Relaxed structures from a DFT study of Cu substituting for Al at the metastable form of the coincidence interface of Al-terminated θ-CuAl2(001) with N-terminated WC-type TaN(0001)

They can include metastable forms and reference structures, such as a clean host or a free molecule. Learned potentials proposed many of the starting structures, and made any amorphous part.

A periodic cell (Al69Cu36N60Ta45), relaxed in r2SCAN with the first 48 atoms held:
210
Lattice="6.0007 6.0007 0 -12.0015 6.0007 0 1.5466 -1.2578 23.6513" pbc="T T T"
Al -7.892 7.924 0.047
Al -6.105 5.568 0.12
Cu -2.652 1.959 0.206
Cu -4.352 3.866 0.343
Cu -5.018 10.538 0.312
Cu 1.978 3.51 0.372
Ta -8.828 6.54 19.531
Ta 0.406 1.334 19.592
Ta -2.414 2.139 19.618
Ta -5.202 2.934 19.637
Ta 2.379 3.336 19.554
Ta -8.042 3.743 19.617
Ta -0.398 4.147 19.63
Ta 4.409 5.306 19.619
Ta -6.038 5.78 19.596
Ta 1.585 6.112 19.632
Ta -4.007 7.711 19.58
Ta -6.847 8.548 19.637
Ta -4.772 10.523 19.595
Ta -3.206 4.921 19.688
Ta -1.187 6.921 19.667
N 3.502 2.132 20.94
N -4.922 4.561 20.943
N -5.625 7.399 20.919
N 1.612 0.13 20.959
N -1.195 0.928 21.035
N -3.982 1.686 20.997
N 0.813 2.938 20.982
N -1.954 3.702 20.976
N 5.672 4.163 21.024
N 2.797 4.888 21.023
N -7.68 5.395 20.961
N 0.007 5.747 20.972
N -2.795 6.582 20.977
N -3.623 9.255 21.001
N -0.79 8.56 21.191
Al 0.096 -0.261 22.008
Al -0.747 2.615 22.022
Al -6.528 4.344 21.976
Al 3.145 6.457 22.017
Al -2.45 8.074 22.05
Al -5.279 8.895 21.996
Al 3.174 0.556 22.096
Al 2.391 3.307 22.133
Cu -4.434 6.116 22.146
Al 0.831 8.003 22.429
Cu -2.296 4.646 22.769
Al 0.194 5.395 22.819
Cu -0.268 2.597 0.239
Cu 0.578 7.702 0.611
Cu 4.335 4.384 0.687
Cu -1.969 4.68 0.667
Cu -8.528 5.154 0.7
Cu -5.396 7.978 0.74
Al -10.37 6.828 1.006
Al 2.283 5.917 1.359
Al -1.071 0.689 1.75
Al -3.911 6.038 1.707
Al -3.274 8.922 1.653
Al 0.139 4.265 2.14
Al -1.299 6.928 2.054
Al -3.115 2.723 2.331
Al -5.932 3.786 2.252
Al -7.184 6.717 2.301
Al -8.916 8.726 2.409
Al -5.98 9.88 2.42
Cu 0.782 1.909 3.026
Cu -8.105 4.59 3.121
Cu -2.142 4.833 3.134
Cu 3.883 4.861 3.16
Cu 0.839 7.561 3.158
Cu -5.096 7.689 3.183
Al -9.272 6.683 4.233
Al -1.202 2.717 4.375
Al 5.873 5.76 4.417
Al -3.106 6.788 4.412
Al 2.887 6.764 4.442
Al -4.165 9.781 4.406
Al -4.238 3.758 4.497
Al 1.723 3.845 4.537
Al -6.082 5.635 4.492
Al -7.263 8.613 4.52
Al -1.186 8.649 4.484
Al -0.137 5.707 4.563
Cu -2.179 4.746 5.547
Cu -8.202 4.767 5.526
Cu 0.781 1.725 5.574
Cu 3.835 4.723 5.606
Cu -5.141 7.768 5.561
Cu 0.844 7.702 5.689
Al 2.847 2.601 6.67
Al -3.059 2.738 6.682
Al -4.22 5.682 6.704
Al -10.235 5.79 6.689
Al -1.233 0.701 6.815
Al -0.179 3.634 6.821
Al -6.214 3.797 6.778
Al -1.248 6.744 6.831
Al -7.187 6.793 6.77
Al -3.141 8.749 6.777
Al -6.262 9.769 6.785
Al 1.931 5.596 6.887
Cu -2.129 4.682 8.03
Cu -8.292 4.795 7.969
Cu -5.143 7.815 7.983
Al 0.963 7.769 8.229
Cu -4.373 4.038 8.725
Cu -2.313 1.948 8.941
Al 0.289 1.475 8.985
Al -8.926 6.891 9.007
Al -5.082 10.634 8.956
Al 2.352 3.546 9.07
Al -6.174 5.754 9.086
Al -3.354 6.513 9.091
Cu 4.443 5.452 9.207
Cu -7.042 8.767 9.184
Cu -0.807 9.199 9.214
Cu -0.21 3.983 9.317
Cu -0.89 6.567 9.326
Cu -3.334 8.992 9.318
Cu 1.821 5.914 9.364
Al 4.001 3.753 11.236
Al -9.208 4.914 11.178
Al -7.223 6.971 11.219
Al -2.259 8.015 11.214
Al -5.191 8.939 11.194
Al -0.037 -0.205 11.253
Al 1.964 1.755 11.263
Al -0.882 2.6 11.258
Al -6.341 4.143 11.339
Al 1.186 4.547 11.316
Al -1.569 5.248 11.266
Al 3.146 6.607 11.261
Al 0.491 7.293 11.251
Al -4.421 6.06 11.36
N -1.215 0.951 12.324
N 3.596 2.133 12.33
N -7.632 5.329 12.301
N -10.409 6.13 12.319
N -5.598 7.358 12.294
N -3.6 9.334 12.349
N -6.394 10.143 12.311
N 0.807 2.925 12.364
N -1.946 3.752 12.403
N -4.861 4.582 12.421
N 2.819 4.916 12.36
N 0.01 5.722 12.401
N -2.782 6.518 12.357
N 1.981 7.673 12.404
N -0.778 8.509 12.354
Ta 0.388 1.337 13.809
Ta -2.424 2.152 13.779
Ta -5.186 2.932 13.788
Ta 2.404 3.328 13.818
Ta -8.01 3.728 13.801
Ta -0.397 4.13 13.838
Ta -3.204 4.916 13.79
Ta 4.396 5.34 13.807
Ta -6.019 5.745 13.813
Ta 1.603 6.125 13.836
Ta -8.812 6.531 13.791
Ta -1.196 6.926 13.832
Ta -3.998 7.739 13.801
Ta -6.801 8.541 13.794
Ta -4.805 10.536 13.793
N 1.589 0.132 15.231
N -1.214 0.94 15.243
N 3.598 2.134 15.231
N 5.595 4.137 15.235
N -4.81 4.538 15.243
N -7.615 5.33 15.237
N -5.606 7.344 15.239
N -3.607 9.335 15.237
N -4.008 1.739 15.25
N 0.794 2.93 15.252
N -2.013 3.737 15.252
N 2.803 4.935 15.253
N -0.01 5.74 15.276
N -2.808 6.53 15.253
N -0.802 8.537 15.252
Ta 0.389 1.331 16.696
Ta -2.408 2.134 16.71
Ta -5.207 2.934 16.718
Ta 2.395 3.334 16.694
Ta -8.001 3.726 16.704
Ta -0.41 4.134 16.722
Ta -3.208 4.931 16.725
Ta 4.398 5.335 16.706
Ta -6.005 5.733 16.702
Ta 1.595 6.137 16.723
Ta -8.807 6.529 16.679
Ta -1.204 6.933 16.73
Ta -4.003 7.726 16.701
Ta -6.804 8.535 16.698
Ta -4.806 10.529 16.694
N 1.581 0.134 18.108
N -1.21 0.932 18.132
N 3.59 2.14 18.105
N 0.786 2.93 18.12
N 5.594 4.134 18.135
N 2.801 4.939 18.133
N -7.614 5.334 18.118
N -5.624 7.348 18.119
N -3.605 9.33 18.123
N -4.012 1.74 18.154
N -2.017 3.737 18.16
N -4.812 4.537 18.159
N -0.01 5.741 18.158
N -2.8 6.518 18.159
N -0.807 8.54 18.156

A periodic cell (Al69Cu36N60Ta45), relaxed in r2SCAN with the first 48 atoms held:
210
Lattice="6.0007 6.0007 0 -12.0015 6.0007 0 1.5466 -1.2578 23.6513" pbc="T T T"
Al -7.892 7.924 0.047
Al -6.105 5.568 0.12
Cu -2.652 1.959 0.206
Cu -4.352 3.866 0.343
Cu -5.018 10.538 0.312
Cu 1.978 3.51 0.372
Ta -8.828 6.54 19.531
Ta 0.406 1.334 19.592
Ta -2.414 2.139 19.618
Ta -5.202 2.934 19.637
Ta 2.379 3.336 19.554
Ta -8.042 3.743 19.617
Ta -0.398 4.147 19.63
Ta 4.409 5.306 19.619
Ta -6.038 5.78 19.596
Ta 1.585 6.112 19.632
Ta -4.007 7.711 19.58
Ta -6.847 8.548 19.637
Ta -4.772 10.523 19.595
Ta -3.206 4.921 19.688
Ta -1.187 6.921 19.667
N 3.502 2.132 20.94
N -4.922 4.561 20.943
N -5.625 7.399 20.919
N 1.612 0.13 20.959
N -1.195 0.928 21.035
N -3.982 1.686 20.997
N 0.813 2.938 20.982
N -1.954 3.702 20.976
N 5.672 4.163 21.024
N 2.797 4.888 21.023
N -7.68 5.395 20.961
N 0.007 5.747 20.972
N -2.795 6.582 20.977
N -3.623 9.255 21.001
N -0.79 8.56 21.191
Al 0.096 -0.261 22.008
Al -0.747 2.615 22.022
Al -6.528 4.344 21.976
Al 3.145 6.457 22.017
Al -2.45 8.074 22.05
Al -5.279 8.895 21.996
Al 3.174 0.556 22.096
Al 2.391 3.307 22.133
Cu -4.434 6.116 22.146
Al 0.831 8.003 22.429
Cu -2.296 4.646 22.769
Al 0.194 5.395 22.819
Cu -0.274 2.619 0.249
Cu 0.58 7.705 0.616
Cu 4.342 4.39 0.691
Cu -1.974 4.702 0.675
Cu -8.521 5.179 0.71
Cu -5.39 7.991 0.742
Al -10.363 6.839 1.015
Al 2.296 5.93 1.381
Al -1.061 0.707 1.75
Al -3.91 6.059 1.715
Al -3.273 8.956 1.667
Al 0.14 4.317 2.133
Al -1.302 6.978 2.073
Al -3.087 2.765 2.333
Al -5.911 3.831 2.276
Al -7.153 6.746 2.312
Al -8.885 8.757 2.407
Al -5.965 9.905 2.426
Cu 0.799 1.965 3.012
Cu -8.084 4.63 3.134
Cu -2.129 4.882 3.155
Cu 3.908 4.891 3.176
Cu 0.848 7.621 3.17
Cu -5.075 7.728 3.201
Al -9.246 6.734 4.232
Al -1.183 2.787 4.383
Al 5.914 5.816 4.388
Al -3.101 6.83 4.444
Al 2.903 6.819 4.429
Al -4.141 9.831 4.405
Al -4.205 3.823 4.514
Al 1.767 3.911 4.522
Al -6.04 5.695 4.529
Al -7.238 8.667 4.535
Al -1.171 8.695 4.514
Al -0.116 5.759 4.579
Cu -8.172 4.83 5.536
Cu 0.824 1.793 5.557
Cu -2.157 4.811 5.58
Cu 3.874 4.802 5.628
Cu -5.122 7.825 5.597
Cu 0.868 7.762 5.702
Al -1.214 0.876 6.699
Al 2.892 2.666 6.677
Al -3.069 2.839 6.724
Al -10.206 5.858 6.709
Al -0.147 3.707 6.835
Al -6.14 3.878 6.788
Al -4.127 5.825 6.848
Al -7.138 6.859 6.811
Al -3.142 8.826 6.775
Al -6.215 9.849 6.794
Al 1.929 5.649 6.864
Al -1.24 6.817 6.855
Cu -8.228 4.833 7.975
Cu -2.107 4.764 8.066
Cu -5.125 7.937 8.061
Al 0.987 7.804 8.25
Cu -4.309 4.056 8.8
Cu -2.255 1.978 8.946
Al 0.328 1.452 8.971
Al 4.275 5.378 8.968
Al -8.897 6.899 9.011
Al -4.939 10.615 8.954
Al 2.242 3.487 9.085
Al -6.072 5.786 9.088
Cu -7.118 8.827 9.14
Cu -6.75 3.234 9.205
Cu -3.449 6.484 9.229
Cu -0.244 3.973 9.332
Cu -0.918 6.627 9.329
Cu -3.21 8.964 9.282
Cu 1.783 5.899 9.355
Al -9.205 4.893 11.184
Al -1.59 5.231 11.232
Al 5.957 5.772 11.226
Al -7.224 6.958 11.219
Al -2.246 7.968 11.184
Al -5.175 8.926 11.159
Al 1.957 1.737 11.27
Al -0.89 2.584 11.258
Al 3.989 3.743 11.255
Al -6.342 4.132 11.341
Al 1.171 4.536 11.321
Al -4.411 6.057 11.339
Al 3.139 6.6 11.265
Al 0.478 7.285 11.257
N -1.218 0.938 12.32
N -7.631 5.322 12.293
N -10.412 6.119 12.315
N -5.599 7.355 12.279
N -8.408 8.126 12.326
N -3.607 9.326 12.339
N -6.397 10.134 12.306
N 0.8 2.913 12.363
N -1.949 3.745 12.401
N -4.862 4.581 12.417
N 2.812 4.909 12.359
N 0.003 5.712 12.398
N -2.787 6.507 12.358
N 1.976 7.666 12.399
N -0.784 8.503 12.354
Ta 0.384 1.329 13.806
Ta -2.427 2.146 13.777
Ta -5.189 2.926 13.785
Ta 2.4 3.322 13.817
Ta -0.402 4.124 13.835
Ta -3.207 4.91 13.787
Ta 4.392 5.334 13.806
Ta -6.02 5.741 13.806
Ta 1.598 6.119 13.835
Ta -8.814 6.524 13.788
Ta -1.2 6.919 13.829
Ta -4.001 7.734 13.793
Ta -6.802 8.536 13.788
Ta -2.012 9.722 13.794
Ta -4.809 10.529 13.787
N 1.587 0.126 15.229
N -1.217 0.935 15.241
N -4.012 1.734 15.249
N 3.596 2.129 15.229
N 5.593 4.132 15.233
N -4.813 4.534 15.241
N -7.617 5.325 15.233
N -5.608 7.34 15.235
N -0.805 8.532 15.248
N -3.609 9.33 15.232
N 0.791 2.924 15.251
N -2.016 3.732 15.25
N 2.799 4.93 15.252
N -0.013 5.736 15.274
N -2.81 6.525 15.251
Ta 0.387 1.327 16.695
Ta -2.41 2.131 16.709
Ta -5.209 2.932 16.716
Ta 2.394 3.33 16.694
Ta -8.003 3.723 16.701
Ta -0.412 4.131 16.721
Ta -3.209 4.929 16.723
Ta 4.396 5.331 16.705
Ta -6.007 5.73 16.699
Ta 1.593 6.133 16.722
Ta -8.808 6.526 16.677
Ta -1.206 6.93 16.729
Ta -4.004 7.723 16.698
Ta -6.805 8.532 16.696
Ta -4.807 10.526 16.692
N 1.58 0.132 18.108
N -1.211 0.93 18.131
N 3.589 2.138 18.104
N 0.785 2.928 18.12
N 5.593 4.132 18.134
N 2.8 4.937 18.132
N -7.615 5.332 18.117
N -5.624 7.346 18.118
N -3.606 9.329 18.122
N -4.013 1.739 18.153
N -2.018 3.736 18.159
N -4.813 4.536 18.158
N -0.011 5.739 18.157
N -2.801 6.517 18.159
N -0.808 8.538 18.155

A periodic cell (Al69Cu36N60Ta45), relaxed in r2SCAN with the first 48 atoms held:
210
Lattice="6.0007 6.0007 0 -12.0015 6.0007 0 1.5466 -1.2578 23.6513" pbc="T T T"
Al -7.892 7.924 0.047
Al -6.105 5.568 0.12
Cu -2.652 1.959 0.206
Cu -4.352 3.866 0.343
Cu -5.018 10.538 0.312
Cu 1.978 3.51 0.372
Ta -8.828 6.54 19.531
Ta 0.406 1.334 19.592
Ta -2.414 2.139 19.618
Ta -5.202 2.934 19.637
Ta 2.379 3.336 19.554
Ta -8.042 3.743 19.617
Ta -0.398 4.147 19.63
Ta 4.409 5.306 19.619
Ta -6.038 5.78 19.596
Ta 1.585 6.112 19.632
Ta -4.007 7.711 19.58
Ta -6.847 8.548 19.637
Ta -4.772 10.523 19.595
Ta -3.206 4.921 19.688
Ta -1.187 6.921 19.667
N 3.502 2.132 20.94
N -4.922 4.561 20.943
N -5.625 7.399 20.919
N 1.612 0.13 20.959
N -1.195 0.928 21.035
N -3.982 1.686 20.997
N 0.813 2.938 20.982
N -1.954 3.702 20.976
N 5.672 4.163 21.024
N 2.797 4.888 21.023
N -7.68 5.395 20.961
N 0.007 5.747 20.972
N -2.795 6.582 20.977
N -3.623 9.255 21.001
N -0.79 8.56 21.191
Al 0.096 -0.261 22.008
Al -0.747 2.615 22.022
Al -6.528 4.344 21.976
Al 3.145 6.457 22.017
Al -2.45 8.074 22.05
Al -5.279 8.895 21.996
Al 3.174 0.556 22.096
Al 2.391 3.307 22.133
Cu -4.434 6.116 22.146
Al 0.831 8.003 22.429
Cu -2.296 4.646 22.769
Al 0.194 5.395 22.819
Cu -0.27 2.617 0.244
Cu 0.573 7.706 0.609
Cu 4.334 4.39 0.68
Cu -1.981 4.701 0.666
Cu -8.521 5.162 0.702
Cu -5.394 7.988 0.738
Al -10.356 6.834 1.001
Al 2.291 5.934 1.365
Al -1.06 0.697 1.72
Al -3.924 6.052 1.713
Al -3.282 8.944 1.671
Al 0.13 4.322 2.113
Al -1.309 6.97 2.056
Al -5.945 3.822 2.249
Al -3.099 2.749 2.329
Al -7.17 6.737 2.3
Al -8.887 8.751 2.396
Al -5.98 9.895 2.413
Cu 0.788 1.967 2.977
Cu -8.112 4.628 3.126
Cu -2.146 4.874 3.135
Cu 3.894 4.892 3.155
Cu 0.834 7.616 3.159
Cu -5.096 7.716 3.193
Al -9.26 6.732 4.22
Al -1.194 2.775 4.354
Al 5.902 5.806 4.362
Al -3.106 6.836 4.417
Al 2.886 6.813 4.42
Al -4.163 9.815 4.395
Al -4.242 3.809 4.488
Al 1.751 3.913 4.483
Al -6.089 5.68 4.505
Al -7.256 8.665 4.525
Al -1.189 8.692 4.489
Al -0.134 5.753 4.56
Cu 0.805 1.787 5.509
Cu -8.215 4.818 5.529
Cu -2.177 4.798 5.542
Cu 3.861 4.797 5.6
Cu -5.146 7.817 5.579
Cu 0.841 7.754 5.695
Al 2.85 2.674 6.637
Al -1.211 0.859 6.686
Al -3.08 2.805 6.688
Al -4.229 5.741 6.705
Al -10.25 5.864 6.691
Al -0.143 3.699 6.793
Al -6.225 3.848 6.778
Al 1.912 5.632 6.843
Al -1.242 6.799 6.842
Al -7.196 6.852 6.776
Al -3.152 8.799 6.778
Al -6.245 9.839 6.794
Cu -2.151 4.744 8.001
Cu -8.308 4.845 7.97
Cu -5.156 7.881 8.02
Al 0.96 7.817 8.251
Cu -4.406 4.111 8.709
Cu -2.271 1.973 8.917
Al 0.301 1.444 8.988
Al 2.172 3.538 9.007
Al 4.282 5.376 8.975
Al -8.924 6.947 9.013
Al -4.971 10.644 8.953
Al -6.201 5.802 9.084
Al -3.357 6.541 9.101
Cu -6.81 3.24 9.199
Cu -7.106 8.851 9.177
Cu -0.338 3.9 9.283
Cu 1.867 5.968 9.323
Cu -0.865 6.551 9.341
Cu -3.275 8.992 9.316
Cu 1.221 4.453 11.079
Al -9.204 4.907 11.191
Al -7.231 6.968 11.23
Al -2.258 8.012 11.231
Al -5.19 8.943 11.186
Al 1.934 1.741 11.295
Al -0.837 2.588 11.312
Al 3.981 3.768 11.281
Al -6.337 4.131 11.341
Al -1.517 5.253 11.305
Al 5.961 5.774 11.251
Al 3.139 6.546 11.325
Al 0.477 7.229 11.291
Al -4.413 6.055 11.364
N -1.213 0.936 12.329
N 3.587 2.132 12.316
N -7.63 5.324 12.301
N -10.406 6.108 12.325
N -5.599 7.357 12.283
N -3.598 9.324 12.345
N -6.384 10.134 12.318
N 0.791 2.86 12.402
N -1.941 3.746 12.398
N -4.862 4.578 12.419
N 2.87 4.923 12.399
N -2.789 6.516 12.362
N 1.978 7.662 12.395
N -0.779 8.513 12.356
N -0.039 5.764 12.459
Ta 0.387 1.319 13.824
Ta -2.426 2.148 13.781
Ta -5.185 2.927 13.788
Ta 2.394 3.33 13.799
Ta -8.01 3.726 13.804
Ta -0.387 4.129 13.823
Ta -3.204 4.91 13.791
Ta 4.406 5.333 13.825
Ta -6.02 5.742 13.812
Ta 1.597 6.109 13.822
Ta -8.812 6.526 13.794
Ta -1.205 6.93 13.846
Ta -4.002 7.735 13.803
Ta -6.802 8.536 13.794
Ta -4.801 10.526 13.799
N 1.593 0.124 15.24
N 3.595 2.133 15.232
N 5.598 4.128 15.244
N -4.811 4.535 15.244
N -7.614 5.328 15.241
N -5.607 7.34 15.242
N -3.606 9.33 15.241
N -1.218 0.939 15.257
N -4.011 1.731 15.25
N 0.793 2.925 15.251
N -2.01 3.735 15.252
N 2.802 4.93 15.252
N -0.012 5.738 15.276
N -2.814 6.525 15.262
N -0.802 8.538 15.26
Ta 0.388 1.328 16.7
Ta -2.409 2.132 16.71
Ta -5.206 2.931 16.718
Ta 2.394 3.331 16.69
Ta -8 3.724 16.706
Ta -0.41 4.131 16.719
Ta -3.207 4.928 16.725
Ta 4.397 5.332 16.71
Ta -6.005 5.73 16.703
Ta 1.595 6.133 16.719
Ta -8.807 6.527 16.68
Ta -1.205 6.931 16.733
Ta -4.003 7.723 16.703
Ta -6.806 8.531 16.699
Ta -4.805 10.525 16.698
N 1.581 0.132 18.111
N -1.211 0.93 18.135
N 3.589 2.139 18.106
N 0.786 2.93 18.121
N 5.594 4.132 18.138
N 2.8 4.937 18.134
N -7.614 5.332 18.12
N -5.624 7.346 18.121
N -3.605 9.329 18.125
N -4.013 1.738 18.154
N -2.017 3.736 18.161
N -4.812 4.536 18.16
N -0.01 5.739 18.159
N -2.801 6.516 18.162
N -0.806 8.539 18.158

A slab (Al69Cu36N60Ta45), relaxed in r2SCAN with the first 48 atoms held:
210
Lattice="6.0007 6.0007 0 -12.0015 6.0007 0 0 0 35.68" pbc="T T F"
Ta 0.406 1.334 13.439
Ta 2.379 3.336 13.401
Ta -6.038 5.78 13.444
Ta -8.828 6.54 13.379
Ta -4.007 7.711 13.428
Ta -4.772 10.523 13.443
Ta -2.414 2.139 13.466
Ta -5.202 2.934 13.484
Ta -0.398 4.147 13.478
Ta -3.206 4.921 13.535
Ta 4.409 5.306 13.467
Ta 1.585 6.112 13.48
Ta -1.187 6.921 13.515
Ta -6.847 8.548 13.485
Ta -2.041 9.744 13.464
N 0.813 2.938 14.83
N -1.954 3.702 14.824
N -4.922 4.561 14.791
N -7.68 5.395 14.809
N 0.007 5.747 14.82
N -10.389 6.131 14.807
N -2.795 6.582 14.825
N -5.625 7.399 14.766
N 2.019 7.687 14.844
N -8.499 8.133 14.788
N -3.623 9.255 14.849
N -1.195 0.928 14.883
N 2.797 4.888 14.87
N -6.329 10.164 14.871
N -0.79 8.56 15.039
Al -6.528 4.344 15.823
Al -5.279 8.895 15.844
Al -0.747 2.615 15.869
Al 3.145 6.457 15.865
Al -8.827 6.557 15.943
Al -2.45 8.074 15.897
Al -5.905 11.74 15.856
Al 2.391 3.307 15.981
Cu -4.434 6.116 15.994
Al 0.831 8.003 16.276
Cu -2.296 4.646 16.617
Al 0.194 5.395 16.667
Al -6.345 6.666 17.546
Al -4.558 4.31 17.619
Cu -1.106 0.701 17.705
Cu -2.805 2.608 17.842
Cu -3.472 9.281 17.811
Cu -8.476 8.254 17.87
N -1.285 1.008 6.515
N 0.716 3.008 6.51
N -2.081 3.806 6.535
N -4.876 4.602 6.535
N 2.718 5.01 6.513
N -7.678 5.402 6.508
N -0.08 5.806 6.534
N -10.484 6.207 6.499
N -2.877 6.602 6.536
N -5.68 7.405 6.513
N 1.92 7.806 6.534
N -8.482 8.209 6.498
N -0.876 8.601 6.533
N -3.679 9.405 6.512
N -6.485 10.209 6.506
Ta 0.368 1.355 7.565
Ta -2.43 2.154 7.592
Ta -5.227 2.951 7.6
Ta 2.369 3.357 7.561
Ta -0.429 4.154 7.59
Ta -3.226 4.951 7.605
Ta 4.369 5.357 7.573
Ta -6.029 5.753 7.578
Ta 1.571 6.155 7.591
Ta -8.831 6.555 7.553
Ta -1.226 6.951 7.603
Ta -4.029 7.754 7.579
Ta -6.83 8.556 7.566
Ta -2.028 9.753 7.578
Ta -4.831 10.555 7.564
N -1.212 0.933 9.141
N 0.786 2.935 9.135
N 2.791 4.938 9.14
N -7.603 5.324 9.136
N -10.412 6.129 9.124
N -5.606 7.33 9.14
N -8.407 8.135 9.125
N -3.603 9.326 9.14
N -6.409 10.132 9.134
N -2.01 3.733 9.162
N -4.803 4.528 9.163
N -0.008 5.734 9.162
N -2.801 6.525 9.165
N 1.991 7.733 9.161
N -0.803 8.526 9.162
Ta 0.388 1.331 10.542
Ta 2.391 3.334 10.535
Ta -8.81 6.53 10.525
Ta -6.809 8.534 10.547
Ta -4.809 10.529 10.542
Ta -2.409 2.132 10.571
Ta -5.208 2.931 10.581
Ta -0.411 4.133 10.568
Ta -3.208 4.929 10.588
Ta 4.394 5.333 10.555
Ta -6.007 5.731 10.555
Ta 1.593 6.134 10.569
Ta -1.205 6.93 10.585
Ta -4.005 7.725 10.554
Ta -2.004 9.727 10.557
N -1.21 0.93 11.993
N 0.785 2.931 11.978
N -2.016 3.737 12.025
N -4.814 4.537 12.026
N 2.799 4.939 11.992
N -7.615 5.332 11.98
N -0.01 5.74 12.019
N -10.423 6.134 11.968
N -2.799 6.519 12.026
N -5.626 7.348 11.982
N 1.987 7.739 12.019
N -8.414 8.142 11.964
N -0.809 8.538 12.023
N -3.607 9.33 11.986
N -6.409 10.135 11.997
Cu 1.284 1.33 17.753
Cu 2.116 6.445 18.096
Cu -0.439 3.449 18.163
Cu -6.969 3.909 18.213
Cu -6.097 9.135 18.193
Cu -3.842 6.729 18.251
Al -8.814 5.568 18.494
Al 3.853 4.673 18.886
Al -2.386 4.783 19.235
Al -1.736 7.705 19.2
Al -5.532 11.462 19.288
Al 0.229 5.733 19.543
Al 1.69 3.091 19.571
Al -4.413 2.577 19.743
Al -1.558 1.528 19.81
Al -5.603 5.478 19.811
Al -7.322 7.5 19.893
Al -4.399 8.646 19.929
Cu -9.645 6.735 20.465
Cu -0.574 3.627 20.623
Cu 2.376 6.387 20.631
Cu -6.554 3.386 20.671
Cu -3.532 6.456 20.722
Cu -6.53 9.612 20.704
Al -7.663 5.474 21.729
Al 0.36 1.523 21.822
Al 4.427 5.553 21.833
Al -1.525 5.591 21.911
Al -2.575 8.531 21.932
Al -4.51 10.517 21.89
Al -2.689 2.56 21.971
Al -4.533 4.413 22.028
Al 1.423 4.519 22.012
Al -5.673 7.397 22.031
Al 0.383 7.448 21.999
Al -8.678 8.65 21.98
Cu -0.602 3.543 23.026
Cu -9.641 6.54 23.003
Cu -6.611 3.517 23.115
Cu -3.577 6.52 23.118
Cu 2.392 6.513 23.198
Cu -6.591 9.511 23.204
Al -5.762 11.688 24.02
Al -8.688 4.523 24.093
Al -7.585 7.35 24.137
Al -1.602 1.613 24.184
Al 3.337 4.436 24.166
Al -2.665 4.451 24.175
Al -4.558 8.563 24.24
Al 1.39 2.469 24.286
Al -5.631 5.511 24.338
Al 0.306 5.57 24.277
Al -4.64 2.522 24.379
Al -1.599 7.531 24.358
Cu -0.586 3.551 25.491
Cu -6.649 3.503 25.587
Cu -3.625 6.644 25.551
Al -6.499 9.821 25.919
Al 2.653 6.484 25.952
Cu -2.934 2.965 26.235
Cu -7.782 5.59 26.171
Cu -5.93 7.353 26.21
Al -10.487 5.954 26.265
Al -3.213 9.43 26.474
Cu -0.937 1.316 26.565
Cu 2.956 4.164 26.601
Al -1.941 5.276 26.659
Al -8.347 7.84 26.735
Cu 1.268 2.441 26.789
Al -4.732 4.696 26.822
Cu 0.58 5.335 26.769
Cu -1.602 7.643 27.024
Cu 0.886 7.952 27.031
Al -3.884 7.173 27.988
Al -0.585 3.452 28.119
Al -6.92 3.733 28.097
Al 4.556 5.365 28.083
Al -5.072 10.123 28.401
Al -2.764 1.815 28.494
Al -8.816 5.692 28.511
Al 0.617 0.943 28.71
Al 1.921 5.473 28.825
Al -6.521 7.867 28.761
Al -0.707 6.217 28.874
Al 2.694 2.884 28.988
Al -2.909 4.532 29.186
Al -5.4 5.469 29.397
